Relaxed structures from a DFT study of the hcp Ru(0001) / 4 atomic planes of Mo2N (fcc metal with ordered N in half of its octahedral holes)(001) / hcp Ru(0001) junction

They can include metastable forms and reference structures, such as a clean host or a free molecule. Learned potentials proposed many of the starting structures, and made any amorphous part.

The stack (Mo48N24Ru170), relaxed in r2SCAN under constraints:
242
Lattice="9.6716 0 0 4.0187 11.1671 0 0 0 41" pbc="T T F"
Ru 5.575 0.217 6.5
Ru 2.967 0.874 6.5
Ru 10.03 1.531 6.5
Ru 7.422 2.188 6.5
Ru 4.814 2.845 6.5
Ru 2.206 3.502 6.5
Ru 9.269 4.158 6.5
Ru 6.661 4.815 6.5
Ru 4.053 5.472 6.5
Ru 11.116 6.129 6.5
Ru 8.508 6.786 6.5
Ru 5.9 7.443 6.5
Ru 3.292 8.1 6.5
Ru 10.355 8.757 6.5
Ru 7.747 9.414 6.5
Ru 5.139 10.07 6.5
Ru 12.202 10.727 6.5
Ru 0.003 0.002 8.629
Ru 7.067 0.659 8.629
Ru 4.458 1.316 8.629
Ru 1.85 1.973 8.629
Ru 8.914 2.629 8.629
Ru 6.305 3.286 8.629
Ru 3.697 3.943 8.629
Ru 10.761 4.6 8.629
Ru 8.152 5.257 8.629
Ru 5.544 5.914 8.629
Ru 2.936 6.571 8.629
Ru 9.999 7.228 8.629
Ru 7.391 7.885 8.629
Ru 4.783 8.541 8.629
Ru 11.846 9.198 8.629
Ru 9.238 9.855 8.629
Ru 6.63 10.512 8.629
Ru 10.028 1.518 10.743
Ru 7.419 2.172 10.737
Ru 4.806 2.827 10.729
Ru 2.197 3.499 10.728
Ru 9.264 4.165 10.745
Ru 6.665 4.831 10.746
Ru 4.055 5.496 10.75
Ru 5.58 0.208 10.768
Ru 2.97 0.858 10.771
Ru 11.115 6.15 10.769
Ru 8.508 6.796 10.754
Ru 5.899 7.452 10.774
Ru 3.295 8.101 10.762
Ru 10.355 8.75 10.772
Ru 7.747 9.408 10.765
Ru 5.136 10.064 10.763
Ru 12.206 10.716 10.78
Ru 1.839 1.959 12.834
Ru 8.909 2.622 12.822
Ru 6.28 3.284 12.795
Ru 3.697 3.952 12.785
Ru 10.759 4.608 12.833
Ru 0.015 -0.001 12.902
Ru 7.068 0.647 12.895
Ru 4.464 1.305 12.882
Ru 8.168 5.27 12.871
Ru 5.552 5.916 12.908
Ru 2.933 6.567 12.916
Ru 9.979 7.215 12.93
Ru 7.381 7.871 12.924
Ru 4.776 8.538 12.937
Ru 11.841 9.188 12.934
Ru 9.24 9.863 12.909
Ru 6.631 10.508 12.906
Ru 2.209 3.498 14.834
Ru 7.382 2.209 14.879
Ru 4.803 2.887 14.91
Ru 9.283 4.093 14.941
Ru 6.691 4.757 14.918
Ru 10.043 1.573 14.97
Ru 4.077 5.386 14.99
Ru 3.255 8.128 15.012
Ru 10.345 8.802 15.015
Ru 7.729 9.479 15
Ru 5.139 10.113 15.006
Ru 5.568 0.154 15.11
Ru 11.106 6.071 15.146
Ru 8.477 6.798 15.095
Ru 5.837 7.445 15.139
Ru 2.944 0.898 15.16
Ru 12.206 10.717 15.154
N 3.067 1.671 17.182
Mo 8.013 1.666 17.197
Mo 5.911 5.402 17.238
N 10.895 5.416 17.21
N 5.157 7.295 17.233
Mo 9.92 7.276 17.227
Mo 1.148 0.664 17.291
Mo 2.017 3.487 17.318
Mo 8.792 4.535 17.287
Mo 3.138 6.371 17.258
Mo 7.153 8.209 17.34
Mo 4.169 9.1 17.325
N 12.839 10.949 17.289
Mo 8.079 10.954 17.275
Mo 5.104 2.581 17.36
Mo 10.874 10.009 17.356
N 6.974 3.535 17.475
N 9.001 9.116 17.57
Mo 5.992 0.733 19.118
Mo 9.869 2.599 19.093
Mo 4.043 4.47 19.113
Mo 7.966 6.344 19.137
Mo 11.892 8.165 19.098
Mo 6.098 10.037 19.152
Mo 3.069 1.68 19.326
N 7.924 1.665 19.362
N 6.033 5.397 19.381
Mo 10.908 5.406 19.369
Mo 5.137 7.287 19.37
N 9.939 7.25 19.39
N 8.042 10.971 19.403
Mo 12.888 10.966 19.429
N 2.135 3.537 19.468
Mo 6.975 3.529 19.51
N 4.134 9.105 19.456
Mo 8.991 9.106 19.592
Mo 5.029 2.606 21.048
Mo 7.045 8.184 21.128
Mo 1.13 0.744 21.209
N 5.978 0.74 21.235
N 9.886 2.606 21.185
N 11.886 8.175 21.175
Mo 8.882 4.425 21.271
N 4.081 4.461 21.251
Mo 3.111 6.305 21.279
N 7.986 6.315 21.261
N 6.097 10.048 21.277
Mo 10.949 10.032 21.31
Mo 7.92 1.674 21.486
Mo 2.125 3.547 21.545
Mo 6.053 5.367 21.506
Mo 9.977 7.242 21.529
Mo 4.154 9.113 21.547
Mo 8.029 10.98 21.519
N 5.018 2.592 23.07
N 7.049 8.178 23.163
Mo 3.142 1.702 23.284
Mo 9.844 2.611 23.315
Mo 6.864 3.5 23.301
Mo 12.013 8.224 23.322
Mo 8.918 9.133 23.28
Mo 12.872 11.046 23.348
N 1.18 0.763 23.35
Mo 5.94 0.754 23.363
Mo 4.099 4.431 23.414
N 8.861 4.417 23.409
Mo 10.88 5.34 23.383
N 3.125 6.292 23.439
Mo 8.11 6.311 23.405
Mo 5.232 7.18 23.355
Mo 6.015 10.05 23.44
N 10.955 10.037 23.452
Ru 4.427 0.37 25.525
Ru 1.809 0.972 25.486
Ru 8.18 4.246 25.501
Ru 5.537 4.894 25.549
Ru 2.909 5.62 25.497
Ru 11.07 10.793 25.477
Ru 8.875 1.577 25.633
Ru 6.286 2.214 25.64
Ru 3.67 2.89 25.626
Ru 10.762 3.563 25.63
Ru 9.938 6.302 25.656
Ru 7.323 6.93 25.727
Ru 4.73 7.592 25.704
Ru 9.21 8.797 25.726
Ru 3.971 10.115 25.666
Ru 11.803 8.19 25.807
Ru 6.63 9.478 25.757
Ru 0.31 0.521 27.736
Ru 7.384 1.18 27.732
Ru 4.775 1.824 27.729
Ru 2.174 2.499 27.706
Ru 9.24 3.15 27.704
Ru 6.634 3.817 27.718
Ru 4.036 4.473 27.713
Ru 11.083 5.121 27.727
Ru 8.463 5.771 27.737
Ru 6.947 11.04 27.741
Ru 5.846 6.418 27.774
Ru 3.254 7.081 27.81
Ru 7.734 8.404 27.845
Ru 5.105 9.066 27.817
Ru 12.175 9.729 27.803
Ru 9.551 10.383 27.754
Ru 10.316 7.736 27.857
Ru 4.417 0.311 29.871
Ru 1.809 0.97 29.86
Ru 8.879 1.622 29.877
Ru 6.268 2.278 29.874
Ru 3.66 2.936 29.868
Ru 10.72 3.585 29.878
Ru 8.117 4.233 29.867
Ru 5.507 4.89 29.887
Ru 2.9 5.537 29.873
Ru 9.96 6.191 29.892
Ru 7.35 6.857 29.895
Ru 4.75 7.523 29.896
Ru 11.817 8.188 29.913
Ru 9.208 8.861 29.911
Ru 6.595 9.515 29.903
Ru 3.987 10.169 29.897
Ru 11.045 10.828 29.868
Ru 0.322 0.516 32.011
Ru 7.385 1.173 32.011
Ru 4.777 1.83 32.011
Ru 2.169 2.487 32.011
Ru 9.232 3.144 32.011
Ru 6.624 3.801 32.011
Ru 4.016 4.458 32.011
Ru 11.079 5.115 32.011
Ru 8.471 5.772 32.011
Ru 5.863 6.428 32.011
Ru 3.255 7.085 32.011
Ru 10.318 7.742 32.011
Ru 7.71 8.399 32.011
Ru 5.102 9.056 32.011
Ru 12.165 9.713 32.011
Ru 9.557 10.37 32.011
Ru 6.949 11.027 32.011
Ru 4.421 0.301 34.14
Ru 1.813 0.958 34.14
Ru 8.877 1.615 34.14
Ru 6.268 2.272 34.14
Ru 3.66 2.929 34.14
Ru 10.724 3.586 34.14
Ru 8.115 4.243 34.14
Ru 5.507 4.899 34.14
Ru 2.899 5.556 34.14
Ru 9.962 6.213 34.14
Ru 7.354 6.87 34.14
Ru 4.746 7.527 34.14
Ru 11.809 8.184 34.14
Ru 9.201 8.841 34.14
Ru 6.593 9.498 34.14
Ru 3.985 10.155 34.14
Ru 11.048 10.811 34.14

The stack (Mo48N24Ru170), relaxed in r2SCAN under constraints:
242
Lattice="9.6716 0 0 4.0187 11.1671 0 0 0 41" pbc="T T F"
Ru 5.575 0.217 6.5
Ru 2.967 0.874 6.5
Ru 10.03 1.531 6.5
Ru 7.422 2.188 6.5
Ru 4.814 2.845 6.5
Ru 2.206 3.502 6.5
Ru 9.269 4.158 6.5
Ru 6.661 4.815 6.5
Ru 4.053 5.472 6.5
Ru 11.116 6.129 6.5
Ru 8.508 6.786 6.5
Ru 5.9 7.443 6.5
Ru 3.292 8.1 6.5
Ru 10.355 8.757 6.5
Ru 7.747 9.414 6.5
Ru 5.139 10.07 6.5
Ru 12.202 10.727 6.5
Ru 0.003 0.002 8.629
Ru 7.067 0.659 8.629
Ru 4.458 1.316 8.629
Ru 1.85 1.973 8.629
Ru 8.914 2.629 8.629
Ru 6.305 3.286 8.629
Ru 3.697 3.943 8.629
Ru 10.761 4.6 8.629
Ru 8.152 5.257 8.629
Ru 5.544 5.914 8.629
Ru 2.936 6.571 8.629
Ru 9.999 7.228 8.629
Ru 7.391 7.885 8.629
Ru 4.783 8.541 8.629
Ru 11.846 9.198 8.629
Ru 9.238 9.855 8.629
Ru 6.63 10.512 8.629
Ru 5.567 0.23 10.748
Ru 2.968 0.894 10.749
Ru 10.349 8.748 10.741
Ru 7.741 9.403 10.736
Ru 5.128 10.059 10.73
Ru 12.191 10.731 10.73
Ru 10.031 1.557 10.752
Ru 7.42 2.212 10.771
Ru 4.813 2.857 10.756
Ru 2.204 3.512 10.777
Ru 9.272 4.161 10.762
Ru 6.66 4.81 10.771
Ru 4.051 5.468 10.763
Ru 11.113 6.125 10.762
Ru 8.51 6.777 10.778
Ru 5.903 7.436 10.766
Ru 3.292 8.089 10.768
Ru 9.668 0.018 12.796
Ru 7.058 0.677 12.841
Ru 11.831 9.19 12.828
Ru 9.225 9.854 12.819
Ru 6.6 10.516 12.799
Ru 4.469 1.337 12.883
Ru 1.852 1.978 12.919
Ru 8.909 2.632 12.925
Ru 6.283 3.281 12.939
Ru 3.685 3.937 12.931
Ru 10.753 4.602 12.935
Ru 8.148 5.252 12.93
Ru 5.543 5.927 12.903
Ru 2.937 6.576 12.902
Ru 10.009 7.229 12.895
Ru 7.392 7.878 12.889
Ru 4.784 8.537 12.87
Ru 12.19 10.732 14.834
Ru 5.579 0.156 14.949
Ru 2.994 0.818 14.936
Ru 7.7 9.443 14.88
Ru 5.116 10.109 14.902
Ru 10.045 1.457 15.01
Ru 9.236 4.205 15.013
Ru 6.651 4.887 15.013
Ru 4.032 5.559 15.002
Ru 11.112 6.181 15
Ru 10.359 8.808 14.954
Ru 4.776 2.876 15.1
Ru 2.146 3.522 15.142
Ru 5.887 7.396 15.095
Ru 3.264 8.14 15.15
Ru 7.409 2.148 15.159
Ru 8.511 6.787 15.159
Mo 2.229 1.551 17.229
N 7.203 1.554 17.242
N 1.458 3.445 17.248
Mo 6.229 3.414 17.21
N 3.407 8.976 17.164
Mo 8.356 8.985 17.217
Mo 5.117 0.679 17.294
Mo 9.111 2.524 17.262
Mo 3.436 4.356 17.343
Mo 10.114 5.256 17.323
Mo 4.391 7.095 17.278
N 9.147 7.101 17.272
Mo 11.16 7.98 17.289
Mo 12.084 10.807 17.324
Mo 7.166 6.159 17.356
Mo 5.451 9.901 17.359
N 7.31 10.852 17.48
N 5.305 5.256 17.564
Mo 0.365 0.603 19.117
Mo 4.279 2.481 19.119
Mo 8.193 4.318 19.119
Mo 6.317 8.067 19.14
Mo 10.213 9.913 19.073
Mo 2.393 6.205 19.151
Mo 3.4 9.01 19.318
N 2.346 1.54 19.375
Mo 7.216 1.548 19.397
Mo 1.428 3.429 19.38
N 6.244 3.4 19.362
N 10.116 5.266 19.444
N 4.345 7.141 19.406
Mo 9.176 7.126 19.41
N 8.254 8.995 19.399
Mo 7.295 10.837 19.525
N 12.13 10.852 19.488
Mo 5.292 5.268 19.579
Mo 3.345 4.336 21.067
Mo 5.363 9.934 21.118
N 0.384 0.609 21.245
N 4.293 2.464 21.239
Mo 9.133 2.477 21.235
N 8.194 4.338 21.203
N 10.2 9.919 21.156
Mo 5.24 0.594 21.324
N 2.394 6.204 21.283
Mo 7.209 6.176 21.265
N 6.292 8.064 21.269
Mo 11.094 8.056 21.252
Mo 2.321 1.539 21.503
Mo 6.244 3.399 21.493
Mo 10.115 5.287 21.528
Mo 4.359 7.124 21.527
Mo 8.274 9.002 21.528
Mo 12.118 10.858 21.572
N 3.332 4.346 23.082
N 5.348 9.92 23.162
Mo 1.47 3.445 23.29
Mo 8.189 4.35 23.324
Mo 5.199 5.248 23.303
Mo 10.247 9.963 23.32
Mo 7.206 10.873 23.286
Mo 0.289 0.623 23.426
Mo 7.151 1.623 23.355
Mo 4.247 2.506 23.366
N 9.162 2.504 23.373
Mo 2.409 6.187 23.435
N 7.179 6.161 23.397
Mo 9.199 7.08 23.383
N 11.106 8.048 23.408
Mo 6.409 8.056 23.417
Mo 3.523 8.926 23.352
N 5.232 0.626 23.478
Ru 5.375 1.445 25.492
Ru 2.752 2.188 25.546
Ru 9.801 2.796 25.487
Ru 6.495 6.063 25.502
Ru 3.862 6.71 25.546
Ru 10.902 7.438 25.489
Ru 7.198 3.401 25.645
Ru 4.607 4.026 25.643
Ru 1.989 4.699 25.632
Ru 9.077 5.382 25.632
Ru 8.266 8.127 25.64
Ru 7.952 0.776 25.688
Ru 5.646 8.762 25.716
Ru 12.732 9.424 25.7
Ru 7.541 10.637 25.739
Ru 0.938 0.139 25.763
Ru 10.139 10.018 25.811
Ru 8.302 2.352 27.749
Ru 5.703 3.007 27.742
Ru 3.096 3.655 27.741
Ru 10.164 4.33 27.715
Ru 7.559 4.98 27.71
Ru 4.955 5.645 27.715
Ru 2.356 6.301 27.709
Ru 9.403 6.951 27.723
Ru 6.787 7.604 27.73
Ru 6.48 0.392 27.815
Ru 3.855 1.045 27.772
Ru 1.248 1.703 27.753
Ru 4.17 8.245 27.767
Ru 11.252 8.906 27.808
Ru 6.057 10.234 27.846
Ru 13.104 10.895 27.825
Ru 8.643 9.565 27.851
Ru 0.898 0.179 29.909
Ru 7.961 0.833 29.904
Ru 5.347 1.493 29.877
Ru 2.737 2.145 29.879
Ru 9.801 2.804 29.867
Ru 7.198 3.456 29.884
Ru 4.588 4.113 29.882
Ru 1.98 4.771 29.874
Ru 9.04 5.42 29.883
Ru 6.436 6.069 29.869
Ru 3.827 6.723 29.89
Ru 10.891 7.37 29.875
Ru 8.28 8.025 29.894
Ru 5.671 8.688 29.897
Ru 12.743 9.353 29.898
Ru 10.139 10.018 29.916
Ru 7.53 10.691 29.916
Ru 6.465 0.382 32.016
Ru 3.857 1.039 32.016
Ru 1.248 1.696 32.016
Ru 8.312 2.353 32.016
Ru 5.704 3.01 32.016
Ru 3.095 3.667 32.016
Ru 10.159 4.324 32.016
Ru 7.551 4.98 32.016
Ru 4.942 5.637 32.016
Ru 2.334 6.294 32.016
Ru 9.398 6.951 32.016
Ru 6.789 7.608 32.016
Ru 4.181 8.265 32.016
Ru 11.245 8.922 32.016
Ru 8.636 9.579 32.016
Ru 6.028 10.236 32.016
Ru 13.092 10.892 32.016
Ru 0.893 0.167 34.146
Ru 7.956 0.824 34.146
Ru 5.348 1.481 34.146
Ru 2.74 2.138 34.146
Ru 9.803 2.794 34.146
Ru 7.195 3.451 34.146
Ru 4.587 4.108 34.146
Ru 1.979 4.765 34.146
Ru 9.042 5.422 34.146
Ru 6.434 6.079 34.146
Ru 3.826 6.736 34.146
Ru 10.889 7.393 34.146
Ru 8.281 8.05 34.146
Ru 5.673 8.706 34.146
Ru 12.736 9.363 34.146
Ru 10.128 10.02 34.146
Ru 7.52 10.677 34.146

The stack (Mo48N24Ru170), relaxed in r2SCAN under constraints:
242
Lattice="9.6716 0 0 4.0187 11.1671 0 0 0 41" pbc="T T F"
Ru 5.575 0.217 6.5
Ru 2.967 0.874 6.5
Ru 10.03 1.531 6.5
Ru 7.422 2.188 6.5
Ru 4.814 2.845 6.5
Ru 2.206 3.502 6.5
Ru 9.269 4.158 6.5
Ru 6.661 4.815 6.5
Ru 4.053 5.472 6.5
Ru 11.116 6.129 6.5
Ru 8.508 6.786 6.5
Ru 5.9 7.443 6.5
Ru 3.292 8.1 6.5
Ru 10.355 8.757 6.5
Ru 7.747 9.414 6.5
Ru 5.139 10.07 6.5
Ru 12.202 10.727 6.5
Ru 0.003 0.002 8.629
Ru 7.067 0.659 8.629
Ru 4.458 1.316 8.629
Ru 1.85 1.973 8.629
Ru 8.914 2.629 8.629
Ru 6.305 3.286 8.629
Ru 3.697 3.943 8.629
Ru 10.761 4.6 8.629
Ru 8.152 5.257 8.629
Ru 5.544 5.914 8.629
Ru 2.936 6.571 8.629
Ru 9.999 7.228 8.629
Ru 7.391 7.885 8.629
Ru 4.783 8.541 8.629
Ru 11.846 9.198 8.629
Ru 9.238 9.855 8.629
Ru 6.63 10.512 8.629
Ru 10.032 1.506 10.746
Ru 7.42 2.165 10.729
Ru 4.809 2.831 10.734
Ru 2.209 3.501 10.739
Ru 9.272 4.164 10.741
Ru 6.65 4.833 10.733
Ru 11.116 6.141 10.741
Ru 5.581 0.207 10.779
Ru 2.969 0.852 10.753
Ru 4.041 5.49 10.753
Ru 8.5 6.799 10.75
Ru 5.894 7.455 10.764
Ru 3.286 8.105 10.772
Ru 10.352 8.771 10.778
Ru 7.742 9.421 10.779
Ru 5.14 10.068 10.795
Ru 12.205 10.726 10.781
Ru 1.854 1.97 12.833
Ru 8.903 2.625 12.808
Ru 6.321 3.297 12.783
Ru 3.709 3.952 12.832
Ru 10.776 4.604 12.825
Ru 8.139 5.25 12.828
Ru 9.659 0.003 12.946
Ru 7.067 0.654 12.943
Ru 4.448 1.3 12.882
Ru 5.516 5.908 12.862
Ru 2.913 6.567 12.902
Ru 9.976 7.216 12.868
Ru 7.373 7.894 12.912
Ru 4.769 8.539 12.95
Ru 11.854 9.212 12.943
Ru 9.231 9.862 12.948
Ru 6.636 10.504 12.973
Ru 10.029 1.623 14.935
Ru 7.417 2.289 14.942
Ru 4.837 2.866 14.864
Ru 2.244 3.438 14.92
Ru 9.296 4.116 14.915
Ru 2.974 0.969 14.992
Ru 6.645 4.796 14.964
Ru 11.043 6.137 14.996
Ru 8.481 6.764 14.952
Ru 5.873 7.42 14.997
Ru 3.274 8.097 15.043
Ru 10.338 8.768 15.005
Ru 5.567 0.311 15.147
Ru 3.97 5.44 15.121
Ru 7.772 9.329 15.119
Ru 5.136 10.059 15.115
Ru 12.176 10.709 15.17
N 3.421 4.634 17.098
Mo 8.151 4.607 17.127
N 5.34 10.148 17.232
Mo 10.191 10.098 17.244
Mo 0.314 0.766 17.253
N 5.218 0.866 17.271
Mo 4.075 2.716 17.295
Mo 10.886 3.611 17.258
Mo 5.453 5.602 17.289
Mo 2.51 6.465 17.261
Mo 9.265 7.358 17.286
Mo 7.332 11.078 17.318
Mo 7.2 1.762 17.359
Mo 6.358 8.356 17.362
Mo 3.372 9.208 17.399
N 7.329 6.474 17.546
N 11.162 8.295 17.528
N 9.063 2.712 17.551
Mo 2.307 1.788 19.131
Mo 6.227 3.645 19.087
Mo 10.166 5.465 19.075
Mo 8.258 9.249 19.149
Mo 4.386 7.363 19.187
Mo 12.118 11.088 19.176
Mo 3.384 4.588 19.262
N 8.206 4.586 19.35
N 0.391 0.858 19.405
Mo 5.238 0.856 19.401
N 4.297 2.725 19.419
N 2.403 6.416 19.418
N 10.188 10.139 19.379
Mo 5.399 10.157 19.364
N 6.33 8.293 19.493
Mo 9.121 2.72 19.567
Mo 7.267 6.445 19.566
Mo 11.179 8.288 19.559
Mo 5.293 5.504 21.084
Mo 3.412 9.211 21.084
Mo 7.336 11.099 21.116
Mo 7.176 1.79 21.2
N 6.218 3.641 21.222
N 10.144 5.511 21.205
N 2.362 1.789 21.272
Mo 1.382 3.633 21.25
N 4.363 7.363 21.327
N 8.255 9.226 21.255
N 12.175 11.092 21.292
Mo 9.22 7.367 21.419
Mo 0.424 0.876 21.521
Mo 4.31 2.698 21.516
Mo 8.17 4.566 21.494
Mo 10.228 10.163 21.505
Mo 2.386 6.434 21.563
Mo 6.324 8.28 21.603
N 5.231 5.495 23.109
N 3.459 9.244 23.093
N 7.32 11.078 23.15
Mo 5.223 0.838 23.344
N 7.171 1.767 23.34
Mo 9.177 2.684 23.332
Mo 3.362 4.56 23.31
Mo 11.268 8.364 23.323
Mo 2.471 1.779 23.425
N 1.394 3.638 23.376
Mo 6.29 3.633 23.39
Mo 9.961 5.496 23.351
Mo 7.075 6.411 23.374
Mo 8.358 9.262 23.384
Mo 5.389 10.18 23.364
Mo 12.225 11.139 23.439
Mo 4.294 7.366 23.534
N 9.187 7.374 23.575
Ru 6.887 1.686 25.466
Ru 4.264 2.387 25.481
Ru 1.618 3.098 25.517
Ru 9.771 8.292 25.515
Ru 2.418 0.315 25.641
Ru 9.537 0.975 25.554
Ru 8.703 3.765 25.629
Ru 6.115 4.399 25.722
Ru 3.55 5.053 25.7
Ru 8.008 6.292 25.746
Ru 5.409 6.967 25.744
Ru 2.753 7.647 25.701
Ru 7.177 8.957 25.678
Ru 4.61 9.542 25.714
Ru 11.668 10.125 25.676
Ru 9.041 10.81 25.653
Ru 10.639 5.674 25.785
Ru 8.008 0.614 27.685
Ru 5.393 1.275 27.683
Ru 2.797 1.932 27.701
Ru 9.847 2.57 27.681
Ru 7.244 3.22 27.717
Ru 4.959 11.139 27.746
Ru 4.628 3.876 27.76
Ru 2.052 4.529 27.789
Ru 9.12 5.196 27.822
Ru 6.518 5.873 27.845
Ru 3.881 6.523 27.839
Ru 10.931 7.193 27.842
Ru 8.325 7.845 27.81
Ru 5.709 8.493 27.834
Ru 12.767 9.15 27.816
Ru 10.159 9.8 27.78
Ru 7.575 10.464 27.779
Ru 2.43 0.408 29.889
Ru 9.485 1.057 29.886
Ru 6.885 1.699 29.866
Ru 4.281 2.355 29.882
Ru 1.666 3.003 29.879
Ru 8.737 3.656 29.889
Ru 6.129 4.315 29.897
Ru 3.525 4.978 29.907
Ru 10.593 5.641 29.917
Ru 7.986 6.306 29.923
Ru 5.371 6.958 29.921
Ru 2.758 7.619 29.915
Ru 9.819 8.287 29.903
Ru 7.212 8.945 29.91
Ru 4.597 9.607 29.912
Ru 11.662 10.271 29.9
Ru 9.059 10.92 29.904
Ru 8.004 0.609 32.027
Ru 5.396 1.266 32.027
Ru 2.787 1.923 32.027
Ru 9.851 2.58 32.027
Ru 7.243 3.237 32.027
Ru 4.634 3.894 32.027
Ru 2.026 4.551 32.027
Ru 9.09 5.208 32.027
Ru 6.481 5.865 32.027
Ru 3.873 6.521 32.027
Ru 10.937 7.178 32.027
Ru 8.328 7.835 32.027
Ru 5.72 8.492 32.027
Ru 12.784 9.149 32.027
Ru 10.176 9.806 32.027
Ru 7.567 10.463 32.027
Ru 4.959 11.12 32.027
Ru 2.432 0.394 34.156
Ru 9.495 1.051 34.156
Ru 6.887 1.708 34.156
Ru 4.279 2.365 34.156
Ru 1.671 3.022 34.156
Ru 8.734 3.679 34.156
Ru 6.126 4.336 34.156
Ru 3.518 4.992 34.156
Ru 10.581 5.649 34.156
Ru 7.973 6.306 34.156
Ru 5.365 6.963 34.156
Ru 2.757 7.62 34.156
Ru 9.82 8.277 34.156
Ru 7.212 8.934 34.156
Ru 4.604 9.591 34.156
Ru 11.667 10.248 34.156
Ru 9.059 10.904 34.156
